Relaxed structures: Fm-3m SrO(100) on R-3m LiRhO2(0001)

6 cells of SrO(100) on 10 of LiRhO2(0001), with [03-1] along [14-50]; the film is strained by +2.1% and −1.8% in the plane and +0.2% along its normal. The learned potential PET-MAD placed the film on the substrate, for up to three pairs of terminations. DFT then relaxed up to 6 Å on each side of the interface, with the rest of the substrate held and the rest of the film rigid, and the same atoms of each slab alone.

The interface (40 Li, 122 O, 40 Rh and 42 Sr atoms), relaxed in r2SCAN+rVV10:
244
Lattice="-6.0686 5.2556 0 -9.1029 -5.2556 0 0 0 48" pbc="T T F"
Li -12.137 -1.705 6.532
Li -9.103 -1.705 6.532
Li -6.069 -1.705 6.532
Li -3.034 -1.705 6.532
Li -6.069 3.55 6.532
O -10.621 -2.578 7.305
O -7.587 -2.578 7.305
O -4.553 -2.578 7.305
O -7.587 2.678 7.305
O -4.553 2.678 7.305
O -12.139 -0.034 7.375
O -9.104 -0.034 7.375
O -6.07 -0.034 7.375
O -3.036 -0.034 7.375
O -6.07 5.221 7.375
Rh -9.104 -3.509 8.394
Rh -12.139 1.746 8.394
Rh -9.104 1.746 8.394
Rh -6.07 1.746 8.394
Rh -3.036 1.746 8.394
Rh -13.656 -0.863 8.465
Rh -10.622 -0.863 8.465
Rh -7.587 -0.863 8.465
Rh -4.553 -0.863 8.465
Rh -1.519 -0.863 8.465
O -7.589 -4.343 9.499
O -12.138 -1.783 9.531
O -9.104 -1.783 9.531
O -6.07 -1.783 9.531
O -10.623 0.913 9.499
O -7.589 0.913 9.499
O -4.554 0.913 9.499
O -1.52 0.913 9.499
O -9.104 3.472 9.531
O -6.07 3.472 9.531
Li -10.617 -2.623 10.743
Li -7.582 -2.623 10.743
Li -4.548 -2.623 10.743
Li -7.582 2.633 10.743
Li -4.548 2.633 10.743
Li -15.166 -0.002 10.761
Li -12.132 -0.002 10.761
Li -9.098 -0.002 10.761
Li -6.063 -0.002 10.761
Li -3.029 -0.002 10.761
O -9.103 -3.504 11.979
O -6.069 -3.504 11.979
O -13.654 -0.876 11.979
O -10.62 -0.876 11.979
O -7.586 -0.876 11.979
O -4.551 -0.876 11.979
O -1.517 -0.876 11.979
O -9.103 1.752 11.979
O -6.069 1.752 11.979
O -3.034 1.752 11.979
Rh -7.586 -4.38 13.064
Rh -12.137 -1.752 13.064
Rh -9.103 -1.752 13.064
Rh -6.069 -1.752 13.064
Rh -3.034 -1.752 13.064
Rh -10.62 0.876 13.064
Rh -7.586 0.876 13.064
Rh -4.552 0.876 13.064
Rh -1.517 0.876 13.064
Rh -6.069 3.504 13.064
O -10.62 -2.628 14.149
O -7.586 -2.628 14.149
O -4.551 -2.628 14.149
O -12.137 0 14.149
O -9.103 0 14.149
O -6.069 0 14.149
O -3.034 0 14.149
O 0 0 14.149
O -7.586 2.628 14.149
O -4.551 2.628 14.149
Li -9.103 -3.504 15.393
Li -6.069 -3.504 15.393
Li -13.654 -0.876 15.393
Li -10.62 -0.876 15.393
Li -7.586 -0.876 15.393
Li -4.551 -0.876 15.393
Li -1.517 -0.876 15.393
Li -9.103 1.752 15.393
Li -6.069 1.752 15.393
Li -3.034 1.752 15.393
O -7.586 -4.38 16.636
O -12.137 -1.752 16.636
O -9.103 -1.752 16.636
O -6.069 -1.752 16.636
O -3.034 -1.752 16.636
O -10.62 0.876 16.636
O -7.586 0.876 16.636
O -4.552 0.876 16.636
O -1.517 0.876 16.636
O -6.069 3.504 16.636
Rh -10.62 -2.628 17.721
Rh -7.586 -2.628 17.721
Rh -4.551 -2.628 17.721
Rh -12.137 0 17.721
Rh -9.103 0 17.721
Rh -6.069 0 17.721
Rh -3.034 0 17.721
Rh 0 0 17.721
Rh -7.586 2.628 17.721
Rh -4.551 2.628 17.721
O -9.103 -3.504 18.806
O -6.069 -3.504 18.806
O -13.654 -0.876 18.806
O -10.62 -0.876 18.806
O -7.586 -0.876 18.806
O -4.551 -0.876 18.806
O -1.517 -0.876 18.806
O -9.103 1.752 18.806
O -6.069 1.752 18.806
O -3.034 1.752 18.806
Li -7.581 -4.369 20.048
Li -12.158 -1.763 20.022
Li -9.071 -1.773 20.03
Li -10.633 0.923 20.034
Li -1.514 0.868 20.048
Li -6.064 -1.751 20.074
Li -3.047 -1.748 20.073
Li -7.577 0.883 20.058
Li -4.56 0.87 20.068
Li -6.076 3.492 20.063
O -10.616 -2.655 21.24
O -12.159 0.025 21.242
O -7.585 -2.631 21.3
O -4.561 -2.626 21.309
O -9.055 0.024 21.279
O -6.064 -0.005 21.328
O -3.041 -0.025 21.314
O -0.015 0.005 21.304
O -7.583 2.622 21.324
O -4.544 2.632 21.302
Rh -10.624 -0.876 22.256
Rh -9.116 -3.491 22.368
Rh -13.649 -0.87 22.36
Rh -7.584 -0.855 22.398
Rh -4.553 -0.875 22.406
Rh -12.139 1.74 22.377
Rh -9.082 1.737 22.397
Rh -6.072 1.745 22.43
Rh -3.028 1.753 22.362
Rh -7.576 4.367 22.396
O -12.128 -1.745 23.352
O -9.173 -1.72 23.439
O -10.628 0.798 23.439
O -7.602 0.863 23.438
O -7.595 -4.342 23.483
O -6.046 -1.784 23.512
O -3.029 -1.732 23.513
O -4.537 0.892 23.464
O -1.488 0.868 23.485
O -6.043 3.504 23.459
Li -7.655 -2.393 24.389
Li -14.982 -0.128 24.387
Li -3.047 0.225 24.385
Li -10.435 2.433 24.389
Li -10.899 -1.067 24.51
Sr -4.5 2.648 25.796
Sr -8.805 0.157 26.024
Sr -5.455 -0.724 26.081
Sr -7.902 3.488 26.089
Sr -10.017 -3.407 26.2
O -7.686 -2.14 26.178
O -11.157 -1.196 26.23
O -3.12 0.49 26.166
Sr -12.489 0.909 26.183
O -10.231 2.283 26.174
O -5.68 4.919 26.17
O -6.627 1.413 26.316
O -5.412 -0.809 28.641
O -8.926 0.09 28.633
O -7.943 3.584 28.64
O -9.962 -3.432 28.656
Sr -7.683 -2.093 28.682
Sr -11.233 -1.239 28.687
Sr -3.157 0.521 28.658
O -12.497 0.953 28.651
Sr -6.641 1.407 28.717
Sr -10.199 2.27 28.668
O -4.377 2.715 28.667
Sr -5.662 4.858 28.671
Sr -9.957 -3.425 31.245
O -7.681 -2.111 31.245
O -11.221 -1.235 31.245
Sr -5.405 -0.797 31.245
Sr -8.945 0.078 31.245
O -3.13 0.516 31.245
Sr -12.485 0.954 31.245
O -6.67 1.392 31.245
O -10.21 2.268 31.245
Sr -4.394 2.706 31.245
Sr -7.934 3.582 31.245
O -5.658 4.896 31.245
O -9.957 -3.425 33.824
Sr -7.681 -2.111 33.824
Sr -11.221 -1.235 33.824
O -5.405 -0.797 33.824
O -8.945 0.078 33.824
Sr -3.13 0.516 33.824
O -12.485 0.954 33.824
Sr -6.67 1.392 33.824
Sr -10.21 2.268 33.824
O -4.394 2.706 33.824
O -7.934 3.582 33.824
Sr -5.658 4.896 33.824
Sr -9.957 -3.425 36.404
O -7.681 -2.111 36.404
O -11.221 -1.235 36.404
Sr -5.405 -0.797 36.404
Sr -8.945 0.078 36.404
O -3.13 0.516 36.404
Sr -12.485 0.954 36.404
O -6.67 1.392 36.404
O -10.21 2.268 36.404
Sr -4.394 2.706 36.404
Sr -7.934 3.582 36.404
O -5.658 4.896 36.404
O -9.959 -3.426 38.982
Sr -7.679 -2.109 38.983
Sr -11.219 -1.233 38.983
O -5.408 -0.798 38.982
O -8.948 0.078 38.982
Sr -3.127 0.519 38.983
O -12.488 0.954 38.982
Sr -6.668 1.395 38.983
Sr -10.208 2.271 38.983
O -4.397 2.706 38.982
O -7.937 3.582 38.982
Sr -5.656 4.899 38.983
Sr -9.957 -3.425 41.532
O -7.682 -2.116 41.461
O -11.222 -1.24 41.461
Sr -5.405 -0.798 41.532
Sr -8.946 0.078 41.532
O -3.13 0.512 41.461
Sr -12.486 0.954 41.532
O -6.67 1.388 41.461
O -10.21 2.264 41.461
Sr -4.394 2.706 41.532
Sr -7.934 3.582 41.532
O -5.659 4.891 41.461

The strained slab of Fm-3m SrO(100) alone (42 O and 42 Sr atoms), relaxed in r2SCAN+rVV10:
84
Lattice="-6.0686 5.2556 0 -9.1029 -5.2556 0 0 0 28.8" pbc="T T F"
Sr -9.954 -3.426 6.708
Sr -5.403 -0.798 6.708
Sr -8.943 0.078 6.708
Sr -12.483 0.954 6.708
Sr -4.392 2.706 6.708
Sr -7.932 3.582 6.708
O -7.679 -2.113 6.766
O -11.219 -1.237 6.766
O -3.128 0.515 6.766
O -6.668 1.391 6.766
O -10.208 2.267 6.766
O -5.656 4.895 6.766
O -9.954 -3.425 9.226
O -5.403 -0.797 9.226
O -8.943 0.078 9.226
O -12.483 0.954 9.226
O -4.391 2.706 9.226
O -7.931 3.582 9.226
Sr -7.679 -2.112 9.252
Sr -11.219 -1.236 9.252
Sr -3.128 0.516 9.252
Sr -6.668 1.392 9.252
Sr -10.208 2.268 9.252
Sr -5.656 4.896 9.252
Sr -9.954 -3.425 11.821
O -7.678 -2.111 11.821
O -11.218 -1.235 11.821
Sr -5.403 -0.797 11.821
Sr -8.943 0.079 11.821
O -3.127 0.517 11.821
Sr -12.483 0.954 11.821
O -6.667 1.392 11.821
O -10.207 2.268 11.821
Sr -4.391 2.706 11.821
Sr -7.931 3.582 11.821
O -5.656 4.896 11.821
O -9.954 -3.425 14.4
Sr -7.678 -2.111 14.4
Sr -11.218 -1.235 14.4
O -5.403 -0.797 14.4
O -8.943 0.079 14.4
Sr -3.127 0.517 14.4
O -12.483 0.954 14.4
Sr -6.667 1.392 14.4
Sr -10.207 2.268 14.4
O -4.391 2.706 14.4
O -7.931 3.582 14.4
Sr -5.656 4.896 14.4
Sr -9.954 -3.425 16.98
O -7.678 -2.111 16.98
O -11.218 -1.235 16.98
Sr -5.403 -0.797 16.98
Sr -8.943 0.079 16.98
O -3.127 0.517 16.98
Sr -12.483 0.954 16.98
O -6.667 1.392 16.98
O -10.207 2.268 16.98
Sr -4.391 2.706 16.98
Sr -7.931 3.582 16.98
O -5.656 4.896 16.98
O -9.957 -3.426 19.558
Sr -7.676 -2.108 19.56
Sr -11.216 -1.233 19.56
O -5.405 -0.798 19.558
Sr -14.756 -0.357 19.56
O -8.945 0.078 19.558
Sr -3.125 0.519 19.56
O -12.485 0.954 19.558
Sr -6.665 1.395 19.56
Sr -10.205 2.271 19.56
O -4.394 2.706 19.558
O -7.934 3.582 19.558
O -7.679 -2.116 22.038
O -11.219 -1.24 22.038
O -3.128 0.512 22.038
O -6.668 1.388 22.038
O -10.208 2.264 22.038
O -5.656 4.892 22.038
Sr -9.954 -3.425 22.109
Sr -5.403 -0.797 22.109
Sr -8.943 0.078 22.109
Sr -12.483 0.954 22.109
Sr -4.391 2.706 22.109
Sr -7.932 3.582 22.109
